Relaxed structures: Hf2Rh6C

In Hf2Rh6C, every Rh atom was replaced by Co, Cu or Pt. Each began in the structure of Hf2Rh6C, and the atoms and the lattice relaxed within its symmetry.

Hf2Rh6C (Fm-3m), relaxed in PBEsol (VASP):
{"group": "Fm-3m", "cell": {"a": 7.921}, "sites": [["C", "4a", 0, 0, 0], ["Hf", "8c", 0.25, 0.25, 0.25], ["Rh", "24e", 0, 0, 0.2542]]}

Hf2Rh6C (Fm-3m), relaxed in vdW-DF3-opt2 (Quantum ESPRESSO):
{"group": "Fm-3m", "cell": {"a": 7.977}, "sites": [["C", "4a", 0, 0, 0], ["Hf", "8c", 0.25, 0.25, 0.25], ["Rh", "24e", 0, 0, 0.2543]]}

Hf2Co6C (Fm-3m), spin-polarized, relaxed in r2SCAN (VASP):
{"group": "Fm-3m", "cell": {"a": 7.436}, "sites": [["C", "4a", 0, 0, 0], ["Co", "24e", 0, 0, 0.2546], ["Hf", "8c", 0.25, 0.25, 0.25]]}

Hf2Pt6C (Fm-3m), unstable to distortion according to a learned potential, relaxed in vdW-DF3-opt2 (Quantum ESPRESSO):
{"group": "Fm-3m", "cell": {"a": 8.24}, "sites": [["C", "4a", 0, 0, 0], ["Hf", "8c", 0.25, 0.25, 0.25], ["Pt", "24e", 0, 0, 0.2562]]}

Hf2Pt6C (Fm-3m), held on the lattice of Hf2Rh6C, relaxed in PBEsol (VASP):
{"group": "Fm-3m", "cell": {"a": 7.921}, "sites": [["C", "4a", 0, 0, 0], ["Hf", "8c", 0.25, 0.25, 0.25], ["Pt", "24e", 0, 0, 0.2583]]}
